Relaxed surfaces of TiTa2Si6 (P6222)

Miller indices refer to the conventional cell with roughly a = 8.2 Å, c = 6.5 Å. A slab's termination, or an adsorbate's site, needn't be the most stable one. Unless it was free, the lattice is the bulk crystal's, which may come from another functional.

A (30-31) slab (72 Si, 24 Ta and 12 Ti atoms), relaxed in r2SCAN:
108
Lattice="8.2306 0 0 4.1153 20.9395 0 0 0 22.4435" pbc="T T F"
Si 7.546 1.11 7.505
Si 3.315 8.029 7.453
Si 7.52 15.065 7.479
Si 4.708 0.975 7.624
Si 8.856 7.886 7.63
Ti 6.144 8.005 7.612
Ta 2.019 1.054 7.668
Si 4.697 14.896 7.664
Ta 10.256 15.022 7.665
Si 1.587 5.56 7.795
Si 5.684 12.593 7.844
Si 9.792 19.54 7.816
Ta 4.206 5.649 7.938
Si 6.813 5.571 7.916
Si 2.636 12.566 7.944
Ta 8.283 12.638 7.925
Si 6.767 19.53 7.901
Ti 4.179 19.608 7.921
Si 3.51 3.123 8.145
Si 8.875 17.065 8.109
Si 0.661 3.124 8.158
Si 4.804 10.019 8.164
Si 7.63 10.074 8.205
Si 3.5 17.1 8.206
Ta 6.158 3.105 8.342
Ti 2.048 10.062 8.295
Ta 6.136 17.06 8.326
Si 3.469 0.268 9.702
Si 7.594 7.22 9.698
Si 3.461 14.246 9.726
Si 0.622 0.252 9.819
Ta 6.16 0.268 9.765
Ta 2.044 7.232 9.781
Si 4.747 7.235 9.817
Ti 6.149 14.233 9.778
Si 8.856 14.227 9.823
Ti 8.263 4.747 10.012
Si 2.837 4.769 10.04
Ta 4.132 11.725 9.976
Si 6.926 11.779 10.032
Ta 8.249 18.704 9.996
Si 11.049 18.721 10.049
Si 5.431 4.804 10.143
Si 9.541 11.759 10.095
Si 5.423 18.78 10.143
Ta 2.038 2.322 10.437
Si 4.74 2.384 10.422
Ta 6.185 9.292 10.416
Si 8.865 9.353 10.414
Si 4.743 16.329 10.422
Ti 10.267 16.275 10.4
Si 7.546 2.333 10.522
Si 3.444 9.286 10.502
Si 7.542 16.253 10.493
Si 3.444 6.432 11.942
Si 7.546 13.384 11.922
Ta 6.185 6.426 12.027
Si 8.865 6.365 12.029
Si 4.74 13.333 12.021
Ta 10.268 13.395 12.007
Si 8.858 20.328 12.022
Ti 6.151 20.382 12.044
Si 11.657 20.404 11.95
Si 1.311 3.958 12.348
Si 5.431 10.913 12.301
Si 9.539 17.877 12.301
Si 6.925 3.938 12.412
Si 2.837 10.948 12.404
Ti 8.264 10.97 12.432
Si 6.934 17.935 12.394
Ta 4.134 17.953 12.447
Ta 4.133 3.993 12.467
Si 0.625 1.49 12.621
Si 4.747 8.483 12.627
Si 8.853 15.465 12.625
Si 3.461 1.471 12.718
Ti 6.149 1.484 12.665
Ta 2.044 8.485 12.663
Si 7.594 8.498 12.745
Si 3.468 15.45 12.741
Ta 6.16 15.449 12.678
Ti 2.047 5.656 14.149
Ta 6.158 12.612 14.101
Ta 10.251 19.597 14.118
Si 7.63 5.643 14.238
Si 7.615 19.556 14.238
Si 4.804 5.698 14.279
Si 3.511 12.595 14.299
Si 8.891 12.593 14.285
Si 4.76 19.592 14.335
Ta 8.283 3.079 14.519
Si 2.636 3.151 14.499
Ta 4.206 10.068 14.505
Si 6.813 10.147 14.529
Ti 8.294 17.049 14.523
Si 10.882 17.127 14.542
Si 5.684 3.124 14.6
Si 9.819 10.158 14.65
Si 5.677 17.117 14.627
Ta 2.025 0.695 14.779
Si 4.697 0.822 14.78
Ti 6.144 7.713 14.831
Si 8.856 7.832 14.814
Si 4.708 14.743 14.819
Ta 10.25 14.664 14.776
Si 7.546 14.607 14.938
Si 7.52 0.652 14.965
Si 3.315 7.689 14.99

A (30-31) slab with H added as an adsorbate (1 H, 72 Si, 24 Ta and 12 Ti atoms), relaxed in r2SCAN with the first 54 atoms held:
109
Lattice="8.2306 0 0 4.1153 20.9395 0 0 0 22.4435" pbc="T T F"
Si 3.315 8.029 6.203
Si 7.52 15.065 6.229
Si 7.546 1.11 6.255
Si 4.708 0.975 6.374
Ta 2.019 1.054 6.418
Si 8.856 7.886 6.38
Ti 6.144 8.005 6.362
Si 4.697 14.896 6.414
Ta 10.256 15.022 6.415
Si 1.587 5.56 6.545
Si 5.684 12.593 6.594
Si 9.792 19.54 6.566
Ta 4.206 5.649 6.688
Si 6.813 5.571 6.666
Si 2.636 12.566 6.694
Ta 8.283 12.638 6.675
Si 6.767 19.53 6.651
Ti 4.179 19.608 6.671
Si 0.661 3.124 6.908
Si 3.51 3.123 6.895
Si 4.804 10.019 6.914
Si 8.875 17.065 6.859
Ti 2.048 10.062 7.045
Si 7.63 10.074 6.955
Si 3.5 17.1 6.956
Ta 6.158 3.105 7.092
Ta 6.136 17.06 7.076
Si 7.594 7.22 8.448
Si 3.469 0.268 8.452
Ta 6.16 0.268 8.515
Ta 2.044 7.232 8.531
Si 3.461 14.246 8.476
Ti 6.149 14.233 8.528
Si 0.622 0.252 8.569
Si 4.747 7.235 8.567
Si 8.856 14.227 8.573
Ta 4.132 11.725 8.726
Ta 8.249 18.704 8.746
Ti 8.263 4.747 8.762
Si 2.837 4.769 8.79
Si 6.926 11.779 8.782
Si 9.541 11.759 8.845
Si 11.049 18.721 8.799
Si 5.431 4.804 8.893
Si 5.423 18.78 8.893
Ta 2.038 2.322 9.187
Si 4.74 2.384 9.172
Ta 6.185 9.292 9.166
Si 8.865 9.353 9.164
Si 4.743 16.329 9.172
Si 7.542 16.253 9.243
Ti 10.267 16.275 9.15
Si 7.546 2.333 9.272
Si 3.444 9.286 9.252
Si 3.449 6.432 10.693
Si 7.536 13.381 10.681
Ta 10.258 13.399 10.734
Si 11.657 20.403 10.702
Ta 6.184 6.428 10.777
Si 8.878 6.355 10.783
Si 4.751 13.343 10.765
Si 8.859 20.329 10.771
Ti 6.15 20.382 10.794
Si 5.44 10.922 11.048
Si 1.319 3.956 11.105
Si 2.835 10.945 11.126
Si 6.93 17.932 11.148
Si 9.536 17.875 11.056
Si 6.93 3.94 11.164
Ta 4.14 3.99 11.217
Ti 8.281 10.965 11.172
Ta 4.135 17.949 11.201
Si 0.624 1.492 11.372
Ti 6.147 1.487 11.413
Ta 2.05 8.49 11.413
Si 4.752 8.496 11.385
Ta 6.148 15.45 11.433
Si 8.842 15.465 11.37
Si 3.46 1.471 11.467
Si 7.608 8.485 11.459
Si 3.458 15.453 11.5
Ti 2.06 5.667 12.909
Si 3.412 12.642 12.909
Ta 6.094 12.564 12.92
Ta 10.252 19.597 12.871
Si 7.637 5.645 12.989
Si 4.812 5.7 13.021
Si 8.876 12.599 13.021
Si 7.617 19.558 12.986
Si 4.765 19.589 13.085
Si 6.931 10.063 13.224
Ta 8.29 3.08 13.272
Si 2.644 3.159 13.258
Ta 4.267 10.141 13.29
Ti 8.284 17.039 13.278
Si 10.875 17.136 13.309
Si 5.69 3.122 13.356
Si 9.84 10.156 13.423
Si 5.666 17.107 13.398
Ta 2.026 0.699 13.527
Si 4.695 0.825 13.53
Ta 10.216 14.681 13.521
Ti 6.152 7.711 13.572
Si 8.859 7.821 13.554
Si 4.682 14.748 13.585
Si 7.519 0.654 13.714
Si 3.348 7.741 13.727
Si 7.515 14.594 13.685
H 5.079 11.627 14.323

A (30-31) slab with H added as an adsorbate (1 H, 72 Si, 24 Ta and 12 Ti atoms), relaxed in r2SCAN with the first 54 atoms held:
109
Lattice="8.2306 0 0 4.1153 20.9395 0 0 0 22.4435" pbc="T T F"
Si 3.315 8.029 6.203
Si 7.52 15.065 6.229
Si 7.546 1.11 6.255
Si 4.708 0.975 6.374
Ta 2.019 1.054 6.418
Si 8.856 7.886 6.38
Ti 6.144 8.005 6.362
Si 4.697 14.896 6.414
Ta 10.256 15.022 6.415
Si 1.587 5.56 6.545
Si 5.684 12.593 6.594
Si 9.792 19.54 6.566
Ta 4.206 5.649 6.688
Si 6.813 5.571 6.666
Si 2.636 12.566 6.694
Ta 8.283 12.638 6.675
Si 6.767 19.53 6.651
Ti 4.179 19.608 6.671
Si 0.661 3.124 6.908
Si 3.51 3.123 6.895
Si 4.804 10.019 6.914
Si 8.875 17.065 6.859
Ti 2.048 10.062 7.045
Si 7.63 10.074 6.955
Si 3.5 17.1 6.956
Ta 6.158 3.105 7.092
Ta 6.136 17.06 7.076
Si 7.594 7.22 8.448
Si 3.469 0.268 8.452
Ta 6.16 0.268 8.515
Ta 2.044 7.232 8.531
Si 3.461 14.246 8.476
Ti 6.149 14.233 8.528
Si 0.622 0.252 8.569
Si 4.747 7.235 8.567
Si 8.856 14.227 8.573
Ta 4.132 11.725 8.726
Ta 8.249 18.704 8.746
Ti 8.263 4.747 8.762
Si 2.837 4.769 8.79
Si 6.926 11.779 8.782
Si 9.541 11.759 8.845
Si 11.049 18.721 8.799
Si 5.431 4.804 8.893
Si 5.423 18.78 8.893
Ta 2.038 2.322 9.187
Si 4.74 2.384 9.172
Ta 6.185 9.292 9.166
Si 8.865 9.353 9.164
Si 4.743 16.329 9.172
Si 7.542 16.253 9.243
Ti 10.267 16.275 9.15
Si 7.546 2.333 9.272
Si 3.444 9.286 9.252
Si 3.441 6.431 10.696
Si 7.548 13.388 10.671
Si 11.65 20.4 10.709
Ta 6.183 6.426 10.778
Si 8.866 6.365 10.779
Si 4.751 13.328 10.771
Ta 10.268 13.4 10.758
Si 8.87 20.335 10.771
Ti 6.139 20.396 10.759
Si 1.306 3.957 11.104
Si 5.437 10.914 11.055
Si 6.928 17.941 11.128
Si 9.547 17.878 11.051
Si 6.919 3.938 11.162
Ta 4.133 3.988 11.219
Si 2.841 10.953 11.153
Ti 8.268 10.97 11.179
Ta 4.15 17.945 11.19
Si 0.612 1.491 11.366
Ti 6.135 1.495 11.417
Ta 2.042 8.489 11.415
Si 4.746 8.485 11.378
Ta 6.163 15.457 11.424
Si 8.854 15.486 11.387
Si 3.453 1.471 11.479
Si 7.592 8.498 11.496
Si 3.478 15.439 11.46
Ti 2.045 5.657 12.906
Ta 6.167 12.62 12.857
Ta 10.192 19.54 12.929
Si 7.52 19.604 12.875
Si 7.628 5.641 12.983
Si 4.803 5.695 13.029
Si 8.889 12.598 13.027
Si 3.52 12.597 13.052
Si 4.757 19.591 13.06
Ta 8.268 3.071 13.271
Si 2.627 3.157 13.262
Ta 4.212 10.071 13.257
Si 6.818 10.153 13.281
Ti 8.365 17.123 13.309
Si 11 17.053 13.255
Si 5.669 3.119 13.37
Si 9.822 10.169 13.4
Si 5.714 17.104 13.418
Ta 1.993 0.704 13.524
Ta 10.261 14.659 13.518
Si 4.676 0.816 13.555
Ti 6.145 7.715 13.579
Si 8.849 7.844 13.564
Si 4.711 14.74 13.561
Si 7.479 0.639 13.694
Si 3.317 7.691 13.741
Si 7.562 14.651 13.69
H 9.202 18.64 14.283

A (11-21) slab (54 Si, 18 Ta and 9 Ti atoms), relaxed in r2SCAN:
81
Lattice="10.5269 0 0 0.8741 10.4906 0 0 0 25.4299" pbc="T T F"
Si 7.338 8.351 7.64
Si 2.987 1.16 7.657
Si 10.557 4.847 7.659
Si 9.812 2.545 8.13
Si 6.599 6.033 8.122
Si 3.242 9.38 8.063
Si 6.858 1.558 8.741
Ta 1.838 3.236 8.714
Si 3.643 5.077 8.709
Ta 9.176 6.742 8.704
Si 10.992 8.595 8.683
Ti 5.919 10.215 8.665
Ti 0.506 0.465 9.178
Ta 7.809 3.945 9.236
Ta 4.589 7.453 9.215
Ta 4.735 2.804 9.795
Ti 1.5 6.3 9.773
Ta 8.815 9.775 9.768
Si 7.012 7.934 9.948
Si 2.931 0.985 9.988
Si 10.243 4.461 9.976
Si 8.861 1.651 10.26
Si 5.637 5.165 10.257
Si 2.397 8.638 10.29
Si 0.717 2.336 10.931
Si 8.032 5.846 10.941
Si 5.799 0.56 10.979
Si 2.605 4.083 11.019
Si 9.911 7.571 11
Si 4.81 9.347 10.952
Si 3.407 6.389 11.541
Si 6.651 2.898 11.559
Si 10.717 9.886 11.57
Ta 1.794 0.034 12.106
Ti 9.085 3.518 12.104
Si 0.525 5.262 12.148
Ta 5.868 7.026 12.116
Si 7.849 8.778 12.125
Si 3.773 1.804 12.155
Ta 7.737 0.68 12.715
Ti 4.524 4.172 12.715
Ta 1.307 7.668 12.715
Si 10.185 1.241 13.305
Ta 1.569 3.07 13.314
Si 6.946 4.724 13.275
Ta 8.874 6.549 13.324
Si 3.77 8.247 13.282
Ti 5.671 10.063 13.326
Si 5.618 1.947 13.871
Si 2.408 5.469 13.889
Si 9.717 8.966 13.86
Si 4.772 6.077 14.411
Si 1.564 9.577 14.43
Si 2.565 0.816 14.489
Si 8.018 2.602 14.451
Si 9.87 4.317 14.478
Si 6.67 7.813 14.499
Si 10.777 6.663 15.14
Si 3.443 3.145 15.173
Si 7.55 10.131 15.17
Si 7.832 5.495 15.442
Si 0.569 2.005 15.481
Si 4.636 8.988 15.454
Ta 5.87 3.848 15.635
Ta 9.111 0.361 15.662
Ti 2.655 7.362 15.656
Ta 4.478 0.88 16.193
Ta 1.25 4.38 16.215
Ti 8.552 7.869 16.252
Si 6.935 1.63 16.689
Si 3.695 5.125 16.721
Ta 5.68 6.772 16.716
Si 10.981 8.584 16.747
Ta 2.45 10.24 16.725
Ti 8.913 3.283 16.764
Si 2.497 2.259 17.307
Si 6.581 9.258 17.3
Si 9.968 5.882 17.367
Si 10.653 1.715 17.79
Si 7.653 5.454 17.772
Si 4.225 8.706 17.771

A (11-21) slab with H added as an adsorbate (1 H, 54 Si, 18 Ta and 9 Ti atoms), relaxed in r2SCAN with the first 42 atoms held:
82
Lattice="10.5269 0 0 0.8741 10.4906 0 0 0 25.4299" pbc="T T F"
Si 2.987 1.16 6.407
Si 10.557 4.847 6.409
Si 7.338 8.351 6.39
Si 3.242 9.38 6.813
Si 9.812 2.545 6.88
Si 6.599 6.033 6.872
Si 10.992 8.595 7.433
Ti 5.919 10.215 7.415
Si 6.858 1.558 7.491
Ta 1.838 3.236 7.464
Si 3.643 5.077 7.459
Ta 9.176 6.742 7.454
Ti 0.506 0.465 7.928
Ta 7.809 3.945 7.986
Ta 4.589 7.453 7.965
Ta 4.735 2.804 8.545
Ti 1.5 6.3 8.523
Ta 8.815 9.775 8.518
Si 2.931 0.985 8.738
Si 10.243 4.461 8.726
Si 7.012 7.934 8.698
Si 8.861 1.651 9.01
Si 5.637 5.165 9.007
Si 2.397 8.638 9.04
Si 5.799 0.56 9.729
Si 0.717 2.336 9.681
Si 8.032 5.846 9.691
Si 9.911 7.571 9.75
Si 4.81 9.347 9.702
Si 2.605 4.083 9.769
Si 6.651 2.898 10.309
Si 3.407 6.389 10.291
Si 10.717 9.886 10.32
Ta 1.794 0.034 10.856
Si 3.773 1.804 10.905
Ti 9.085 3.518 10.854
Si 0.525 5.262 10.898
Ta 5.868 7.026 10.866
Si 7.849 8.778 10.875
Ta 7.737 0.68 11.465
Ti 4.524 4.172 11.465
Ta 1.307 7.668 11.465
Si 6.946 4.724 12.023
Si 3.77 8.249 12.016
Si 10.183 1.244 12.052
Ta 1.569 3.07 12.064
Ta 8.875 6.549 12.074
Ti 5.671 10.06 12.076
Si 5.615 1.948 12.618
Si 2.405 5.466 12.638
Si 9.718 8.969 12.608
Si 2.568 0.815 13.241
Si 8.012 2.606 13.202
Si 9.865 4.322 13.227
Si 4.761 6.072 13.156
Si 6.666 7.811 13.246
Si 1.554 9.58 13.18
Si 3.439 3.142 13.923
Si 10.765 6.666 13.898
Si 7.55 10.136 13.891
Si 0.573 1.997 14.22
Si 7.818 5.502 14.204
Si 4.581 8.984 14.183
Ta 9.111 0.371 14.406
Ta 5.862 3.849 14.368
Ti 2.635 7.355 14.403
Ta 4.487 0.867 14.962
Ta 1.239 4.372 14.974
Ti 8.56 7.899 15.034
Si 6.935 1.652 15.449
Ta 5.661 6.769 15.449
Ti 8.904 3.302 15.517
Si 3.685 5.119 15.469
Si 10.999 8.599 15.493
Ta 2.454 10.245 15.473
Si 6.584 9.227 15.99
Si 2.541 2.274 16.077
Si 9.967 5.892 16.131
Si 0.169 1.773 16.53
Si 7.666 5.521 16.543
Si 4.248 8.727 16.532
H 8.033 9.107 16.628

A (11-21) slab with H added as an adsorbate (1 H, 54 Si, 18 Ta and 9 Ti atoms), relaxed in r2SCAN with the first 42 atoms held:
82
Lattice="10.5269 0 0 0.8741 10.4906 0 0 0 25.4299" pbc="T T F"
Si 2.987 1.16 6.407
Si 10.557 4.847 6.409
Si 7.338 8.351 6.39
Si 3.242 9.38 6.813
Si 9.812 2.545 6.88
Si 6.599 6.033 6.872
Si 10.992 8.595 7.433
Ti 5.919 10.215 7.415
Si 6.858 1.558 7.491
Ta 1.838 3.236 7.464
Si 3.643 5.077 7.459
Ta 9.176 6.742 7.454
Ti 0.506 0.465 7.928
Ta 7.809 3.945 7.986
Ta 4.589 7.453 7.965
Ta 4.735 2.804 8.545
Ti 1.5 6.3 8.523
Ta 8.815 9.775 8.518
Si 2.931 0.985 8.738
Si 10.243 4.461 8.726
Si 7.012 7.934 8.698
Si 8.861 1.651 9.01
Si 5.637 5.165 9.007
Si 2.397 8.638 9.04
Si 5.799 0.56 9.729
Si 0.717 2.336 9.681
Si 8.032 5.846 9.691
Si 9.911 7.571 9.75
Si 4.81 9.347 9.702
Si 2.605 4.083 9.769
Si 6.651 2.898 10.309
Si 3.407 6.389 10.291
Si 10.717 9.886 10.32
Ta 1.794 0.034 10.856
Si 3.773 1.804 10.905
Ti 9.085 3.518 10.854
Si 0.525 5.262 10.898
Ta 5.868 7.026 10.866
Si 7.849 8.778 10.875
Ta 7.737 0.68 11.465
Ti 4.524 4.172 11.465
Ta 1.307 7.668 11.465
Si 6.946 4.722 12.021
Si 3.767 8.252 12.012
Si 10.182 1.241 12.057
Ta 1.568 3.071 12.063
Ta 8.874 6.547 12.073
Ti 5.677 10.065 12.094
Si 5.621 1.945 12.619
Si 2.412 5.472 12.63
Si 9.708 8.971 12.609
Si 2.557 0.82 13.232
Si 8.013 2.598 13.203
Si 9.867 4.318 13.225
Si 4.769 6.07 13.162
Si 6.669 7.798 13.239
Si 1.553 9.582 13.176
Si 3.44 3.144 13.925
Si 10.78 6.658 13.875
Si 7.541 10.121 13.984
Si 0.562 2.013 14.236
Si 7.819 5.488 14.198
Si 4.575 8.983 14.152
Ta 9.1 0.366 14.418
Ta 5.861 3.847 14.368
Ti 2.644 7.357 14.419
Ta 4.451 0.863 14.955
Ta 1.25 4.386 14.963
Ti 8.573 7.854 14.965
Si 6.92 1.664 15.443
Ti 8.903 3.303 15.521
Si 3.701 5.124 15.464
Ta 5.677 6.772 15.454
Si 10.983 8.582 15.485
Ta 2.441 10.261 15.467
Si 2.486 2.274 16.052
Si 9.994 5.902 16.127
Si 6.62 9.244 16.128
Si 10.628 1.705 16.543
Si 7.691 5.539 16.534
Si 4.286 8.789 16.494
H 7.371 9.57 17.382

A (11-21) slab with H added as an adsorbate (1 H, 54 Si, 18 Ta and 9 Ti atoms), relaxed in r2SCAN with the first 42 atoms held:
82
Lattice="10.5269 0 0 0.8741 10.4906 0 0 0 25.4299" pbc="T T F"
Si 2.987 1.16 6.407
Si 10.557 4.847 6.409
Si 7.338 8.351 6.39
Si 3.242 9.38 6.813
Si 9.812 2.545 6.88
Si 6.599 6.033 6.872
Si 10.992 8.595 7.433
Ti 5.919 10.215 7.415
Si 6.858 1.558 7.491
Ta 1.838 3.236 7.464
Si 3.643 5.077 7.459
Ta 9.176 6.742 7.454
Ti 0.506 0.465 7.928
Ta 7.809 3.945 7.986
Ta 4.589 7.453 7.965
Ta 4.735 2.804 8.545
Ti 1.5 6.3 8.523
Ta 8.815 9.775 8.518
Si 2.931 0.985 8.738
Si 10.243 4.461 8.726
Si 7.012 7.934 8.698
Si 8.861 1.651 9.01
Si 5.637 5.165 9.007
Si 2.397 8.638 9.04
Si 5.799 0.56 9.729
Si 0.717 2.336 9.681
Si 8.032 5.846 9.691
Si 9.911 7.571 9.75
Si 4.81 9.347 9.702
Si 2.605 4.083 9.769
Si 6.651 2.898 10.309
Si 3.407 6.389 10.291
Si 10.717 9.886 10.32
Ta 1.794 0.034 10.856
Si 3.773 1.804 10.905
Ti 9.085 3.518 10.854
Si 0.525 5.262 10.898
Ta 5.868 7.026 10.866
Si 7.849 8.778 10.875
Ta 7.737 0.68 11.465
Ti 4.524 4.172 11.465
Ta 1.307 7.668 11.465
Si 10.189 1.241 12.046
Si 6.946 4.724 12.024
Si 3.768 8.247 12.03
Ta 1.57 3.069 12.066
Ta 8.875 6.546 12.073
Ti 5.673 10.058 12.065
Si 5.617 1.95 12.621
Si 2.407 5.471 12.637
Si 9.711 8.962 12.608
Si 2.555 0.813 13.241
Si 8.006 2.604 13.203
Si 9.871 4.318 13.235
Si 4.769 6.083 13.161
Si 6.669 7.821 13.245
Si 1.55 9.573 13.176
Si 3.45 3.154 13.897
Si 10.775 6.657 13.886
Si 7.532 10.139 13.92
Si 0.519 2.012 14.226
Si 7.833 5.499 14.19
Si 4.628 8.996 14.207
Ta 9.09 0.351 14.402
Ta 5.872 3.86 14.377
Ti 2.651 7.365 14.395
Ta 4.474 0.908 14.984
Ta 1.267 4.378 14.979
Ti 8.54 7.874 15
Si 6.948 1.645 15.437
Ti 8.913 3.288 15.52
Si 3.7 5.149 15.479
Ta 5.681 6.782 15.468
Si 10.965 8.566 15.494
Ta 2.418 10.238 15.464
Si 2.45 2.22 15.999
Si 10.008 5.914 16.137
Si 6.572 9.262 16.055
H 4.009 2.052 16.544
Si 7.685 5.488 16.52
Si 4.225 8.749 16.529
Si 10.614 1.681 16.555
